Relaxed structures from a DFT study of an adlayer of atomic O on Si-terminated MnP-type RhSi(011) (axes b < a < c)

They can include metastable forms and reference structures, such as a clean host or a free molecule. Learned potentials proposed many of the starting structures, and made any amorphous part.

A slab (O8Rh48Si48), relaxed in rev-vdW-DF2 with the first 48 atoms held:
104
Lattice="13.2151 0 0 -5.5688 11.9845 0 0 0 22.5" pbc="T T F"
Si 12.645 1.027 6
Si 5.431 1.414 6
Si 7.949 4.023 6
Si 0.735 4.41 6
Si 3.253 7.019 6
Si 9.255 7.406 6
Si -1.443 10.016 6
Si 4.559 10.403 6
Rh 10.353 0.718 6.726
Rh 1.421 2.201 6.726
Rh 5.657 3.714 6.726
Rh 9.94 5.197 6.726
Rh 0.961 6.71 6.726
Rh 5.244 8.194 6.726
Rh -3.735 9.707 6.726
Rh 0.548 11.19 6.726
Rh 3.475 0.243 6.992
Rh 7.711 1.756 6.992
Rh -1.221 3.239 6.992
Rh 3.015 4.752 6.992
Rh 7.298 6.235 6.992
Rh -1.681 7.748 6.992
Rh 2.602 9.231 6.992
Rh 6.838 10.744 6.992
Si 3.701 2.543 7.718
Si 9.702 2.93 7.718
Si -0.995 5.539 7.718
Si 5.006 5.926 7.718
Si 7.524 8.535 7.718
Si 0.31 8.922 7.718
Si 2.828 11.531 7.718
Si -4.386 11.918 7.718
Si 0.161 2.173 8.795
Si 6.162 2.559 8.795
Si 8.68 5.169 8.795
Si 1.466 5.556 8.795
Si 3.984 8.165 8.795
Si -3.23 8.552 8.795
Si -0.712 11.161 8.795
Si 5.289 11.548 8.795
Rh 6.848 0.35 9.521
Rh 11.084 1.863 9.521
Rh 2.152 3.346 9.521
Rh 6.388 4.859 9.521
Rh -2.544 6.343 9.521
Rh 1.692 7.856 9.521
Rh 5.975 9.339 9.521
Rh -3.004 10.852 9.521
Rh 4.207 1.371 9.728
Rh 8.032 7.356 9.704
Rh -0.947 8.946 9.714
Rh 3.354 10.383 9.712
Rh 7.579 11.951 9.729
Rh 8.455 2.944 9.776
Rh -0.445 4.424 9.833
Rh 3.77 5.941 9.792
Si 8.294 9.725 10.407
Si 9.097 0.708 10.483
Si 1.929 1.053 10.515
Si 4.418 3.685 10.485
Si 10.472 4.074 10.495
Si -0.283 6.76 10.496
Si 5.765 7.083 10.539
Si 1.05 10.073 10.45
Si 5.587 0.39 11.636
Si 11.6 0.769 11.604
Si 0.896 3.349 11.649
Si 6.948 3.726 11.644
Si 9.379 6.361 11.61
Si 2.297 6.74 11.641
Si 4.702 9.376 11.658
Rh 6.733 10.518 12.02
Rh 3.318 0.072 12.146
Rh 2.39 9.1 12.146
Rh 7.654 1.483 12.237
Rh -1.403 3.095 12.218
Rh 2.961 4.476 12.231
Rh 7.056 6.021 12.202
Rh -1.801 7.491 12.225
Rh 8.708 8.532 12.319
Rh 9.145 4.05 12.424
Rh -0.268 10.048 12.434
Rh 0.588 0.975 12.493
Rh 4.982 2.579 12.491
Rh 0.289 5.542 12.451
Rh 4.5 7.109 12.535
Rh 4.083 11.573 12.456
Si -2.551 9.686 12.859
Si 5.199 4.856 13.124
Si 2.749 2.208 13.219
Si 0.526 7.958 13.239
Si 9.819 1.846 13.32
Si -1.985 5.356 13.291
Si 1.823 11.238 13.253
Si 6.775 8.948 13.749
Si -4.764 10.785 13.708
O 11.147 2.232 14.139
O 5.624 7.915 14.148
O -3.115 10.756 14.095
O 1.587 1.79 14.243
O 9.975 4.965 14.204
O 0.708 6.723 14.247
O 0.649 10.977 14.309
O 7.599 9.892 14.88

A slab (O8Rh48Si48), relaxed in rev-vdW-DF2 with the first 48 atoms held:
104
Lattice="13.2151 0 0 -5.5688 11.9845 0 0 0 22.5" pbc="T T F"
Si 12.645 1.027 6
Si 5.431 1.414 6
Si 7.949 4.023 6
Si 0.735 4.41 6
Si 3.253 7.019 6
Si 9.255 7.406 6
Si -1.443 10.016 6
Si 4.559 10.403 6
Rh 10.353 0.718 6.726
Rh 1.421 2.201 6.726
Rh 5.657 3.714 6.726
Rh 9.94 5.197 6.726
Rh 0.961 6.71 6.726
Rh 5.244 8.194 6.726
Rh -3.735 9.707 6.726
Rh 0.548 11.19 6.726
Rh 3.475 0.243 6.992
Rh 7.711 1.756 6.992
Rh -1.221 3.239 6.992
Rh 3.015 4.752 6.992
Rh 7.298 6.235 6.992
Rh -1.681 7.748 6.992
Rh 2.602 9.231 6.992
Rh 6.838 10.744 6.992
Si 3.701 2.543 7.718
Si 9.702 2.93 7.718
Si -0.995 5.539 7.718
Si 5.006 5.926 7.718
Si 7.524 8.535 7.718
Si 0.31 8.922 7.718
Si 2.828 11.531 7.718
Si -4.386 11.918 7.718
Si 0.161 2.173 8.795
Si 6.162 2.559 8.795
Si 8.68 5.169 8.795
Si 1.466 5.556 8.795
Si 3.984 8.165 8.795
Si -3.23 8.552 8.795
Si -0.712 11.161 8.795
Si 5.289 11.548 8.795
Rh 6.848 0.35 9.521
Rh 11.084 1.863 9.521
Rh 2.152 3.346 9.521
Rh 6.388 4.859 9.521
Rh -2.544 6.343 9.521
Rh 1.692 7.856 9.521
Rh 5.975 9.339 9.521
Rh -3.004 10.852 9.521
Rh 8.03 7.358 9.707
Rh -0.948 8.94 9.71
Rh 3.351 10.376 9.71
Rh 7.583 11.947 9.733
Rh 4.234 1.406 9.811
Rh 8.462 2.943 9.784
Rh -0.441 4.428 9.781
Rh 3.772 5.951 9.775
Si 8.297 9.727 10.419
Si 1.051 10.062 10.446
Si 9.116 0.686 10.478
Si 1.924 1.056 10.521
Si 4.417 3.725 10.47
Si 10.467 4.084 10.484
Si -0.277 6.747 10.502
Si 5.761 7.091 10.549
Si 5.579 0.321 11.626
Si 11.632 0.763 11.628
Si 6.948 3.712 11.625
Si 9.358 6.358 11.611
Si 2.295 6.718 11.644
Si 0.891 3.332 11.656
Si 4.707 9.362 11.672
Rh 6.73 10.509 12.033
Rh 3.293 0.026 12.147
Rh 2.392 9.084 12.142
Rh 7.653 1.463 12.201
Rh -1.44 3.106 12.183
Rh 2.967 4.458 12.184
Rh 7.035 5.976 12.193
Rh -1.811 7.469 12.219
Rh 8.707 8.522 12.327
Rh 4.992 2.491 12.419
Rh -0.273 10.018 12.436
Rh 0.601 0.971 12.514
Rh 9.143 4.066 12.468
Rh 0.278 5.513 12.465
Rh 4.495 7.087 12.546
Rh 4.087 11.557 12.484
Si -2.549 9.653 12.894
Si 9.891 1.873 13.092
Si 2.751 2.21 13.23
Si 0.535 7.935 13.242
Si 5.157 4.876 13.302
Si -1.987 5.332 13.286
Si 1.838 11.203 13.26
Si -4.756 10.779 13.718
Si 6.784 8.94 13.762
O -3.106 10.748 14.11
O 5.652 7.884 14.159
O 1.613 1.766 14.271
O 5.417 3.613 14.257
O 10.001 4.978 14.253
O 0.689 6.705 14.258
O 0.646 10.977 14.301
O 7.602 9.889 14.891

A slab (O8Rh48Si48), relaxed in rev-vdW-DF2 with the first 48 atoms held:
104
Lattice="13.2151 0 0 -5.5688 11.9845 0 0 0 22.5" pbc="T T F"
Si 12.645 1.027 6
Si 5.431 1.414 6
Si 7.949 4.023 6
Si 0.735 4.41 6
Si 3.253 7.019 6
Si 9.255 7.406 6
Si -1.443 10.016 6
Si 4.559 10.403 6
Rh 10.353 0.718 6.726
Rh 1.421 2.201 6.726
Rh 5.657 3.714 6.726
Rh 9.94 5.197 6.726
Rh 0.961 6.71 6.726
Rh 5.244 8.194 6.726
Rh -3.735 9.707 6.726
Rh 0.548 11.19 6.726
Rh 3.475 0.243 6.992
Rh 7.711 1.756 6.992
Rh -1.221 3.239 6.992
Rh 3.015 4.752 6.992
Rh 7.298 6.235 6.992
Rh -1.681 7.748 6.992
Rh 2.602 9.231 6.992
Rh 6.838 10.744 6.992
Si 3.701 2.543 7.718
Si 9.702 2.93 7.718
Si -0.995 5.539 7.718
Si 5.006 5.926 7.718
Si 7.524 8.535 7.718
Si 0.31 8.922 7.718
Si 2.828 11.531 7.718
Si -4.386 11.918 7.718
Si 0.161 2.173 8.795
Si 6.162 2.559 8.795
Si 8.68 5.169 8.795
Si 1.466 5.556 8.795
Si 3.984 8.165 8.795
Si -3.23 8.552 8.795
Si -0.712 11.161 8.795
Si 5.289 11.548 8.795
Rh 6.848 0.35 9.521
Rh 11.084 1.863 9.521
Rh 2.152 3.346 9.521
Rh 6.388 4.859 9.521
Rh -2.544 6.343 9.521
Rh 1.692 7.856 9.521
Rh 5.975 9.339 9.521
Rh -3.004 10.852 9.521
Rh 4.234 1.408 9.729
Rh 8.441 2.915 9.737
Rh -0.943 8.943 9.72
Rh 7.553 11.918 9.672
Rh -0.453 4.402 9.762
Rh 3.747 5.905 9.758
Rh 8.039 7.376 9.758
Rh 3.344 10.374 9.761
Si 8.297 9.729 10.384
Si 9.13 0.69 10.476
Si 1.878 1.071 10.54
Si 4.418 3.706 10.485
Si 10.465 4.054 10.478
Si -0.279 6.745 10.474
Si 5.722 7.084 10.526
Si 1.04 10.061 10.518
Si 5.649 0.326 11.612
Si 6.984 3.76 11.63
Si 9.382 6.334 11.612
Si 2.284 6.714 11.59
Si 11.757 0.781 11.656
Si 0.927 3.259 11.657
Si 4.739 9.39 11.663
Rh 6.779 10.488 12.003
Rh 3.367 0.147 12.114
Rh 7.706 1.516 12.211
Rh 2.977 4.503 12.215
Rh 7.047 6.096 12.239
Rh -1.82 7.478 12.197
Rh 2.446 9.06 12.185
Rh -1.394 3.142 12.264
Rh 8.723 8.462 12.271
Rh 5.022 2.504 12.392
Rh 0.307 5.571 12.404
Rh 9.214 4.118 12.49
Rh -0.234 10.09 12.504
Rh 4.152 11.59 12.492
Rh 0.755 1.085 12.613
Rh 4.531 7.164 12.576
Si -2.677 9.957 12.625
Si 9.934 1.89 13.03
Si -1.986 5.295 13.089
Si 1.928 11.243 13.246
Si 5.182 4.94 13.276
Si 6.519 8.385 13.333
Si 2.755 2.111 13.395
Si 0.694 7.507 13.662
O -0.697 8.338 13.876
O -3.814 9.746 13.911
O 2.581 3.519 14.149
O 2.076 8.16 14.142
Si 7.837 10.478 14.108
O 5.546 3.646 14.156
O 0.693 11.011 14.238
O -5.248 11.979 14.584
O 6.938 9.189 14.769

A slab (O12Rh48Si48), relaxed in rev-vdW-DF2 with the first 48 atoms held:
108
Lattice="13.2151 0 0 -5.5688 11.9845 0 0 0 22.5" pbc="T T F"
Si 12.645 1.027 6
Si 5.431 1.414 6
Si 7.949 4.023 6
Si 0.735 4.41 6
Si 3.253 7.019 6
Si 9.255 7.406 6
Si -1.443 10.016 6
Si 4.559 10.403 6
Rh 10.353 0.718 6.726
Rh 1.421 2.201 6.726
Rh 5.657 3.714 6.726
Rh 9.94 5.197 6.726
Rh 0.961 6.71 6.726
Rh 5.244 8.194 6.726
Rh -3.735 9.707 6.726
Rh 0.548 11.19 6.726
Rh 3.475 0.243 6.992
Rh 7.711 1.756 6.992
Rh -1.221 3.239 6.992
Rh 3.015 4.752 6.992
Rh 7.298 6.235 6.992
Rh -1.681 7.748 6.992
Rh 2.602 9.231 6.992
Rh 6.838 10.744 6.992
Si 3.701 2.543 7.718
Si 9.702 2.93 7.718
Si -0.995 5.539 7.718
Si 5.006 5.926 7.718
Si 7.524 8.535 7.718
Si 0.31 8.922 7.718
Si 2.828 11.531 7.718
Si -4.386 11.918 7.718
Si 0.161 2.173 8.795
Si 6.162 2.559 8.795
Si 8.68 5.169 8.795
Si 1.466 5.556 8.795
Si 3.984 8.165 8.795
Si -3.23 8.552 8.795
Si -0.712 11.161 8.795
Si 5.289 11.548 8.795
Rh 6.848 0.35 9.521
Rh 11.084 1.863 9.521
Rh 2.152 3.346 9.521
Rh 6.388 4.859 9.521
Rh -2.544 6.343 9.521
Rh 1.692 7.856 9.521
Rh 5.975 9.339 9.521
Rh -3.004 10.852 9.521
Rh 4.236 1.39 9.726
Rh 8.447 2.956 9.662
Rh -0.459 4.386 9.726
Rh 3.751 5.952 9.662
Rh 8.06 7.383 9.727
Rh -0.945 8.948 9.662
Rh 3.363 10.378 9.726
Rh 7.574 11.945 9.662
Si 9.131 0.774 10.358
Si 4.434 3.77 10.357
Si -0.261 6.767 10.358
Si 8.258 9.763 10.358
Si 1.893 1.017 10.602
Si 10.413 4.015 10.6
Si 5.716 7.01 10.602
Si 1.02 10.006 10.601
Si 5.751 0.242 11.682
Si 1.054 3.239 11.683
Si 9.574 6.236 11.681
Si 4.877 9.23 11.682
Rh 3.483 0.078 12.142
Rh 7.708 1.536 12.078
Rh -1.214 3.073 12.141
Rh 3.012 4.533 12.079
Rh 7.305 6.07 12.142
Rh -1.683 7.53 12.079
Rh 2.609 9.065 12.141
Rh 6.836 10.525 12.079
Rh 5.082 2.499 12.152
Rh 0.386 5.495 12.153
Rh 8.905 8.492 12.153
Rh 4.208 11.486 12.153
Si 11.731 0.848 12.722
Si 7.036 3.845 12.724
Si 2.339 6.841 12.724
Si -2.357 9.839 12.728
Rh 0.932 1.136 12.769
Rh 9.452 4.134 12.768
Rh 4.755 7.128 12.769
Rh 0.06 10.125 12.77
Si 2.982 2.257 13.334
Si -1.715 5.255 13.334
Si 6.804 8.249 13.334
Si 2.108 11.246 13.334
O 10.515 0.649 13.909
O 5.82 3.643 13.909
O 1.123 6.64 13.91
O -3.573 9.635 13.912
Si 8.985 1.416 14.089
Si 4.29 4.411 14.089
Si -0.407 7.408 14.089
Si 8.112 10.403 14.09
O 9.165 2.894 14.634
O 4.472 5.889 14.635
O -0.226 8.886 14.635
O -4.922 11.881 14.634
O 8.066 0.139 14.727
O 3.37 3.134 14.727
O -1.327 6.131 14.727
O 7.191 9.126 14.727

A slab (O12Rh48Si48), relaxed in rev-vdW-DF2 with the first 48 atoms held:
108
Lattice="13.2151 0 0 -5.5688 11.9845 0 0 0 22.5" pbc="T T F"
Si 12.645 1.027 6
Si 5.431 1.414 6
Si 7.949 4.023 6
Si 0.735 4.41 6
Si 3.253 7.019 6
Si 9.255 7.406 6
Si -1.443 10.016 6
Si 4.559 10.403 6
Rh 10.353 0.718 6.726
Rh 1.421 2.201 6.726
Rh 5.657 3.714 6.726
Rh 9.94 5.197 6.726
Rh 0.961 6.71 6.726
Rh 5.244 8.194 6.726
Rh -3.735 9.707 6.726
Rh 0.548 11.19 6.726
Rh 3.475 0.243 6.992
Rh 7.711 1.756 6.992
Rh -1.221 3.239 6.992
Rh 3.015 4.752 6.992
Rh 7.298 6.235 6.992
Rh -1.681 7.748 6.992
Rh 2.602 9.231 6.992
Rh 6.838 10.744 6.992
Si 3.701 2.543 7.718
Si 9.702 2.93 7.718
Si -0.995 5.539 7.718
Si 5.006 5.926 7.718
Si 7.524 8.535 7.718
Si 0.31 8.922 7.718
Si 2.828 11.531 7.718
Si -4.386 11.918 7.718
Si 0.161 2.173 8.795
Si 6.162 2.559 8.795
Si 8.68 5.169 8.795
Si 1.466 5.556 8.795
Si 3.984 8.165 8.795
Si -3.23 8.552 8.795
Si -0.712 11.161 8.795
Si 5.289 11.548 8.795
Rh 6.848 0.35 9.521
Rh 11.084 1.863 9.521
Rh 2.152 3.346 9.521
Rh 6.388 4.859 9.521
Rh -2.544 6.343 9.521
Rh 1.692 7.856 9.521
Rh 5.975 9.339 9.521
Rh -3.004 10.852 9.521
Rh 8.456 2.957 9.667
Rh -0.452 4.422 9.723
Rh 3.737 5.931 9.672
Rh 8.029 7.356 9.692
Rh 7.577 11.942 9.682
Rh 4.208 1.384 9.78
Rh -0.934 8.96 9.787
Rh 3.345 10.366 9.802
Si 8.228 9.735 10.332
Si 9.133 0.746 10.424
Si 4.461 3.75 10.39
Si 10.427 4.034 10.492
Si -0.242 6.725 10.47
Si 1.864 1.097 10.597
Si 5.676 7.052 10.608
Si 1.083 10.062 10.574
Si 5.573 0.291 11.606
Si 9.443 6.263 11.582
Si 2.369 6.815 11.616
Si 1.019 3.366 11.671
Si 4.71 9.23 11.671
Si -2.483 9.836 11.816
Rh 7.539 1.616 11.999
Rh 6.713 10.505 11.988
Si 11.716 0.831 12.094
Rh -1.286 3.184 12.084
Rh 3.015 4.57 12.052
Rh 7.207 6.125 12.149
Rh -1.791 7.416 12.137
Rh 8.797 8.45 12.141
Rh 3.285 0.159 12.266
Rh 4.918 2.481 12.252
Rh 2.415 9.01 12.282
Rh 4.04 11.458 12.314
Rh 0.371 5.604 12.448
Rh -0.211 10.124 12.503
Si 6.778 3.911 12.634
Rh 9.146 3.998 12.594
Rh 0.837 1.267 12.715
Rh 4.723 7.175 12.792
Si -1.83 5.221 13.237
O -3.511 9.989 13.344
Si 2.781 2.483 13.4
Si 6.73 8.357 13.365
O 10.687 1 13.526
Si 9.25 1.876 13.648
Si 0.651 7.553 13.695
Si 2.039 11.973 13.689
O -0.775 8.349 13.826
O 5.674 3.704 13.946
Si 8.153 10.549 13.874
Si 4.163 4.508 14.146
O 0.808 11.045 14.098
O 1.968 8.311 14.21
O 10.24 4.909 14.305
O 0.69 0.005 14.515
O 4.348 5.999 14.632
O 7.368 9.255 14.662
O 8.401 0.974 14.805
O 3.212 3.279 14.827

A slab (O14Rh48Si48), relaxed in rev-vdW-DF2 with the first 48 atoms held:
110
Lattice="13.2151 0 0 -5.5688 11.9845 0 0 0 22.5" pbc="T T F"
Si 12.645 1.027 6
Si 5.431 1.414 6
Si 7.949 4.023 6
Si 0.735 4.41 6
Si 3.253 7.019 6
Si 9.255 7.406 6
Si -1.443 10.016 6
Si 4.559 10.403 6
Rh 10.353 0.718 6.726
Rh 1.421 2.201 6.726
Rh 5.657 3.714 6.726
Rh 9.94 5.197 6.726
Rh 0.961 6.71 6.726
Rh 5.244 8.194 6.726
Rh -3.735 9.707 6.726
Rh 0.548 11.19 6.726
Rh 3.475 0.243 6.992
Rh 7.711 1.756 6.992
Rh -1.221 3.239 6.992
Rh 3.015 4.752 6.992
Rh 7.298 6.235 6.992
Rh -1.681 7.748 6.992
Rh 2.602 9.231 6.992
Rh 6.838 10.744 6.992
Si 3.701 2.543 7.718
Si 9.702 2.93 7.718
Si -0.995 5.539 7.718
Si 5.006 5.926 7.718
Si 7.524 8.535 7.718
Si 0.31 8.922 7.718
Si 2.828 11.531 7.718
Si -4.386 11.918 7.718
Si 0.161 2.173 8.795
Si 6.162 2.559 8.795
Si 8.68 5.169 8.795
Si 1.466 5.556 8.795
Si 3.984 8.165 8.795
Si -3.23 8.552 8.795
Si -0.712 11.161 8.795
Si 5.289 11.548 8.795
Rh 6.848 0.35 9.521
Rh 11.084 1.863 9.521
Rh 2.152 3.346 9.521
Rh 6.388 4.859 9.521
Rh -2.544 6.343 9.521
Rh 1.692 7.856 9.521
Rh 5.975 9.339 9.521
Rh -3.004 10.852 9.521
Rh 8.437 2.954 9.642
Rh -0.482 4.379 9.736
Rh 3.751 5.971 9.668
Rh 8.036 7.355 9.681
Rh -0.947 8.921 9.703
Rh 3.359 10.374 9.704
Rh 7.583 11.951 9.671
Rh 4.234 1.402 9.766
Si 9.125 0.781 10.341
Si 8.233 9.752 10.3
Si 4.429 3.789 10.361
Si -0.195 6.705 10.437
Si 1.894 1.032 10.602
Si 10.384 4.017 10.583
Si 5.712 7.026 10.578
Si 1.02 10.06 10.556
Si 0.981 3.253 11.604
Si 9.532 6.177 11.649
Si 5.711 0.311 11.656
Si 4.877 9.216 11.819
Si -2.251 9.854 11.916
Rh 7.706 1.61 12.05
Rh 2.96 4.546 12.045
Rh -1.71 7.475 12.048
Rh 8.939 8.451 12.045
Rh 6.881 10.602 12.047
Rh -1.319 2.988 12.114
Rh 2.562 9.053 12.087
Rh 4.166 11.464 12.119
Rh 3.429 0.199 12.238
Rh 5.06 2.543 12.174
Rh 7.249 6.152 12.179
Rh 0.213 5.395 12.312
Si 2.043 6.818 12.399
Si 11.675 0.806 12.628
Rh 4.388 6.898 12.597
Si 6.996 3.899 12.729
Rh 0.074 10.195 12.698
Rh 0.896 1.191 12.752
Rh 9.397 4.138 12.769
Si 2.876 2.44 13.317
O -3.305 9.86 13.347
Si 2.065 11.349 13.273
O 5.499 8.63 13.398
Si 7.125 8.19 13.527
Si -1.942 5.42 13.693
O 1.003 6.78 13.814
O 10.509 0.645 13.879
O 5.786 3.692 13.931
O -0.995 4.085 13.875
Si -4.79 10.519 13.881
Si 9.004 1.451 14.063
Si 4.264 4.47 14.055
Si -0.47 7.626 14.075
O 4.468 5.979 14.534
O -4.516 11.947 14.532
O 9.188 2.915 14.641
O -0.217 9.106 14.574
O 8.037 0.2 14.684
O 3.307 3.251 14.738
O 7.71 9.235 14.711
O -1.502 6.543 14.862

A slab (O14Rh48Si48), relaxed in rev-vdW-DF2 with the first 48 atoms held:
110
Lattice="13.2151 0 0 -5.5688 11.9845 0 0 0 22.5" pbc="T T F"
Si 12.645 1.027 6
Si 5.431 1.414 6
Si 7.949 4.023 6
Si 0.735 4.41 6
Si 3.253 7.019 6
Si 9.255 7.406 6
Si -1.443 10.016 6
Si 4.559 10.403 6
Rh 10.353 0.718 6.726
Rh 1.421 2.201 6.726
Rh 5.657 3.714 6.726
Rh 9.94 5.197 6.726
Rh 0.961 6.71 6.726
Rh 5.244 8.194 6.726
Rh -3.735 9.707 6.726
Rh 0.548 11.19 6.726
Rh 3.475 0.243 6.992
Rh 7.711 1.756 6.992
Rh -1.221 3.239 6.992
Rh 3.015 4.752 6.992
Rh 7.298 6.235 6.992
Rh -1.681 7.748 6.992
Rh 2.602 9.231 6.992
Rh 6.838 10.744 6.992
Si 3.701 2.543 7.718
Si 9.702 2.93 7.718
Si -0.995 5.539 7.718
Si 5.006 5.926 7.718
Si 7.524 8.535 7.718
Si 0.31 8.922 7.718
Si 2.828 11.531 7.718
Si -4.386 11.918 7.718
Si 0.161 2.173 8.795
Si 6.162 2.559 8.795
Si 8.68 5.169 8.795
Si 1.466 5.556 8.795
Si 3.984 8.165 8.795
Si -3.23 8.552 8.795
Si -0.712 11.161 8.795
Si 5.289 11.548 8.795
Rh 6.848 0.35 9.521
Rh 11.084 1.863 9.521
Rh 2.152 3.346 9.521
Rh 6.388 4.859 9.521
Rh -2.544 6.343 9.521
Rh 1.692 7.856 9.521
Rh 5.975 9.339 9.521
Rh -3.004 10.852 9.521
Rh 8.423 2.917 9.618
Rh 8.034 7.348 9.623
Rh 4.223 1.379 9.733
Rh -0.441 4.414 9.733
Rh 3.757 5.943 9.713
Rh -0.947 8.943 9.711
Rh 3.346 10.371 9.724
Rh 7.559 11.944 9.674
Si 8.224 9.752 10.316
Si 9.12 0.739 10.442
Si 4.472 3.741 10.391
Si 10.444 4.118 10.405
Si 1.904 1.032 10.529
Si -0.289 6.709 10.495
Si 5.766 7.045 10.539
Si 1.066 10.037 10.504
Si 5.601 0.278 11.616
Si 0.953 3.271 11.624
Si 2.192 6.645 11.586
Si 4.784 9.152 11.852
Si 11.547 0.825 12.001
Rh -1.375 3.072 12.031
Rh 2.96 4.414 12.014
Rh 6.75 10.519 12.021
Rh 7.593 1.554 12.081
Rh 7.333 6.055 12.101
Rh -1.744 7.622 12.131
Rh 8.894 8.537 12.119
Rh 2.38 8.908 12.138
Rh 3.331 0.029 12.17
Rh 4.949 2.431 12.22
Rh 9.158 3.877 12.299
Rh 4.01 11.363 12.29
Rh 0.262 5.489 12.434
Rh 4.408 6.765 12.473
Rh -0.158 10.085 12.533
Rh 0.775 1.121 12.554
Si 6.781 3.872 12.66
Si 9.64 6.204 12.781
Si -2.468 9.779 12.992
Si 0.437 7.883 13.202
Si 2.756 2.26 13.306
O 5.406 8.452 13.404
O 10.596 0.878 13.493
Si 7 7.89 13.491
Si 2.087 11.905 13.737
O -1.046 4.077 13.848
O 7.723 11.246 13.796
Si 9.319 1.901 13.996
O 5.67 3.648 13.956
Si 4.098 4.343 14.094
Si 10.579 4.264 14.139
Si 8.506 9.847 14.082
O 0.552 6.622 14.192
O 0.939 10.878 14.162
O 10.153 5.853 14.386
O 4.207 5.871 14.51
O -3.13 10.044 14.549
O 3.179 3.074 14.742
O 8.405 0.828 14.918
O 7.605 8.668 14.853
O 9.92 3.046 15.063

A slab (O14Rh48Si48), relaxed in rev-vdW-DF2 with the first 48 atoms held:
110
Lattice="13.2151 0 0 -5.5688 11.9845 0 0 0 22.5" pbc="T T F"
Si 12.645 1.027 6
Si 5.431 1.414 6
Si 7.949 4.023 6
Si 0.735 4.41 6
Si 3.253 7.019 6
Si 9.255 7.406 6
Si -1.443 10.016 6
Si 4.559 10.403 6
Rh 10.353 0.718 6.726
Rh 1.421 2.201 6.726
Rh 5.657 3.714 6.726
Rh 9.94 5.197 6.726
Rh 0.961 6.71 6.726
Rh 5.244 8.194 6.726
Rh -3.735 9.707 6.726
Rh 0.548 11.19 6.726
Rh 3.475 0.243 6.992
Rh 7.711 1.756 6.992
Rh -1.221 3.239 6.992
Rh 3.015 4.752 6.992
Rh 7.298 6.235 6.992
Rh -1.681 7.748 6.992
Rh 2.602 9.231 6.992
Rh 6.838 10.744 6.992
Si 3.701 2.543 7.718
Si 9.702 2.93 7.718
Si -0.995 5.539 7.718
Si 5.006 5.926 7.718
Si 7.524 8.535 7.718
Si 0.31 8.922 7.718
Si 2.828 11.531 7.718
Si -4.386 11.918 7.718
Si 0.161 2.173 8.795
Si 6.162 2.559 8.795
Si 8.68 5.169 8.795
Si 1.466 5.556 8.795
Si 3.984 8.165 8.795
Si -3.23 8.552 8.795
Si -0.712 11.161 8.795
Si 5.289 11.548 8.795
Rh 6.848 0.35 9.521
Rh 11.084 1.863 9.521
Rh 2.152 3.346 9.521
Rh 6.388 4.859 9.521
Rh -2.544 6.343 9.521
Rh 1.692 7.856 9.521
Rh 5.975 9.339 9.521
Rh -3.004 10.852 9.521
Rh 4.207 1.364 9.664
Rh 8.428 2.925 9.658
Rh 3.73 5.928 9.744
Rh 8.022 7.345 9.684
Rh -0.98 8.876 9.681
Rh 7.563 11.927 9.733
Rh -0.468 4.394 9.754
Rh 3.383 10.386 9.756
Si 4.435 3.725 10.357
Si 10.43 4.055 10.431
Si 8.253 9.73 10.382
Si 1.089 10.087 10.356
Si 9.087 0.716 10.492
Si 1.954 1.055 10.502
Si -0.288 6.724 10.542
Si 5.733 7.041 10.52
Si 11.531 0.669 11.59
Si 0.855 3.266 11.599
Si 9.392 6.26 11.558
Si 2.175 6.662 11.627
Si 4.654 9.208 11.631
Rh 6.665 10.415 12.023
Rh 7.592 1.703 12.072
Rh 11.679 2.957 12.131
Rh 2.877 4.323 12.104
Rh 2.282 8.94 12.092
Si -2.596 9.807 12.068
Rh 3.388 0.224 12.204
Rh 7.106 6.034 12.178
Rh -1.791 7.545 12.223
Rh 8.712 8.414 12.199
Rh -0.248 10.093 12.183
Rh 4.996 2.579 12.254
Rh 0.551 0.912 12.405
Rh 0.248 5.47 12.41
Rh 4.02 11.487 12.431
Rh 9.137 4.099 12.467
Rh 4.465 6.996 12.464
Si 5.75 0.363 12.831
Si 6.855 3.836 13.084
Si 9.718 1.927 13.188
Si 2.896 2.154 13.634
Si 0.181 8.109 13.623
Si 6.83 8.746 13.644
O -3.13 10.547 13.62
Si -4.8 10.694 13.605
Si 10.735 5.214 13.718
O -1.133 4.289 13.781
O 3.79 5.277 13.797
O 2.734 10.149 13.799
O 5.972 7.407 13.932
O 0.741 6.646 14.006
O 1.391 1.786 14.086
Si 1.158 10.415 14.106
O 9.897 0.684 14.186
Si 4.637 3.942 14.187
O -2.383 6.745 14.174
O 0.734 11.981 14.423
O 6.213 4.146 14.643
O 7.739 9.634 14.764
O 0.431 9.163 14.92
O 3.707 2.813 14.96
